Relaxed point defects in Ni3Ge (Pm-3m)

Each is one defect in a periodic cell, named by the atoms that it adds and removes. Nearby atoms may have rearranged, and its site needn't be the most stable one. Unless it was free, the lattice is the bulk crystal's, which may come from another functional.

One Ni vacancy (Ge16Ni47), relaxed in PBEsol:
63
Lattice="-7.0497 -7.0497 0 0 7.0497 7.0497 -7.0497 0 -7.0497" pbc="T T T"
Ge -10.578 -3.528 -7.047
Ni -10.596 -5.287 -5.287
Ni -8.814 -3.525 -5.287
Ni -7.05 -1.754 -5.287
Ni -8.785 0.014 -5.287
Ni -5.315 0.014 -5.287
Ge -7.05 0.031 -3.556
Ge -10.578 -7.047 -3.528
Ni -8.814 -5.287 -3.525
Ge -10.578 -3.528 -3.528
Ge -7.05 -3.523 -3.523
Ni -12.339 -1.767 -3.526
Ni -8.81 -1.758 -3.526
Ni -5.289 -1.758 -3.526
Ni -8.785 1.762 -3.539
Ni -5.315 1.762 -3.539
Ni -7.05 -5.287 -1.754
Ni -12.339 -3.526 -1.767
Ni -8.81 -3.526 -1.758
Ni -5.289 -3.526 -1.758
Ni -10.575 -1.762 -1.762
Ni -7.05 -1.762 -1.762
Ni -3.525 -1.762 -1.762
Ni -12.339 0.001 -1.758
Ni -8.81 0.001 -1.767
Ni -5.289 0.001 -1.767
Ni -1.761 0.001 -1.758
Ni -7.05 1.762 -1.771
Ni -3.525 1.762 -1.762
Ni -8.785 -5.287 0.014
Ni -5.315 -5.287 0.014
Ge -7.05 -3.556 0.031
Ni -12.339 -1.758 0.001
Ni -8.81 -1.767 0.001
Ni -5.289 -1.767 0.001
Ni -1.761 -1.758 0.001
Ge -10.578 0.003 0.003
Ge -7.05 -0.002 -0.002
Ge -3.522 0.003 0.003
Ge 0 0.031 0.031
Ni -8.814 1.762 0
Ni -5.285 1.762 0
Ge -7.05 3.527 -0.002
Ge -3.522 3.522 0.003
Ni -8.785 -3.539 1.762
Ni -5.315 -3.539 1.762
Ni -7.05 -1.771 1.762
Ni -3.525 -1.762 1.762
Ni -8.814 0 1.762
Ni -5.285 0 1.762
Ni -7.05 1.762 1.762
Ni -3.504 1.762 1.762
Ni -5.285 3.524 1.762
Ni -3.525 5.287 1.762
Ge -7.05 -0.002 3.527
Ge -3.522 0.003 3.522
Ni -5.285 1.762 3.524
Ge -3.522 3.522 3.522
Ge 0 3.493 3.493
Ni -1.761 5.283 3.524
Ni -3.525 1.762 5.287
Ni -1.761 3.524 5.283
Ni 0 5.287 5.287

One Ge vacancy (Ge15Ni48), relaxed in PBEsol:
63
Lattice="-7.0497 -7.0497 0 0 7.0497 7.0497 -7.0497 0 -7.0497" pbc="T T T"
Ni -10.578 -5.288 -5.288
Ni -12.338 -3.529 -5.288
Ni -8.811 -3.521 -5.288
Ni -10.571 -1.762 -5.288
Ni -7.05 -1.744 -5.305
Ni -5.305 0 -5.305
Ge -7.05 0 -3.567
Ni -12.338 -5.288 -3.529
Ni -8.811 -5.288 -3.521
Ge -10.575 -3.525 -3.525
Ge -7.05 -3.525 -3.525
Ni -12.338 -1.762 -3.521
Ni -8.811 -1.762 -3.529
Ge -3.525 0 -3.525
Ni -10.571 -5.288 -1.762
Ni -12.338 -3.521 -1.762
Ni -8.811 -3.529 -1.762
Ni -10.578 -1.762 -1.762
Ni -7.05 -1.765 -1.765
Ni -8.814 0 -1.765
Ni -5.285 0 -1.765
Ni -7.05 1.765 -1.765
Ni -7.05 -5.305 -1.744
Ni -1.744 0 -1.744
Ni -5.305 -5.305 0
Ge -7.05 -3.567 0
Ge -3.525 -3.525 0
Ni -8.814 -1.765 0
Ni -5.285 -1.765 0
Ni -1.744 -1.744 0
Ge -10.617 0 0
Ge -7.05 0 0
Ge -3.483 0 0
Ni -1.744 1.744 0
Ni -8.814 1.765 0
Ni -5.285 1.765 0
Ge -3.525 3.525 0
Ge -7.05 3.567 0
Ni -5.305 5.305 0
Ni -1.744 0 1.744
Ni 0 1.744 1.744
Ni -7.05 -1.765 1.765
Ni -8.814 0 1.765
Ni -5.285 0 1.765
Ni -7.05 1.765 1.765
Ni -3.521 1.762 1.762
Ni -5.288 3.529 1.762
Ni -1.762 3.521 1.762
Ni -3.529 5.288 1.762
Ge -3.525 0 3.525
Ni -5.288 1.762 3.529
Ni -1.762 1.762 3.521
Ge -3.525 3.525 3.525
Ge 0 3.525 3.525
Ni -5.288 5.288 3.521
Ni -1.762 5.288 3.529
Ge -7.05 0 3.567
Ni -5.305 0 5.305
Ni -3.529 1.762 5.288
Ni -5.288 3.521 5.288
Ni -1.762 3.529 5.288
Ni -3.521 5.288 5.288
Ni 0 5.305 5.305
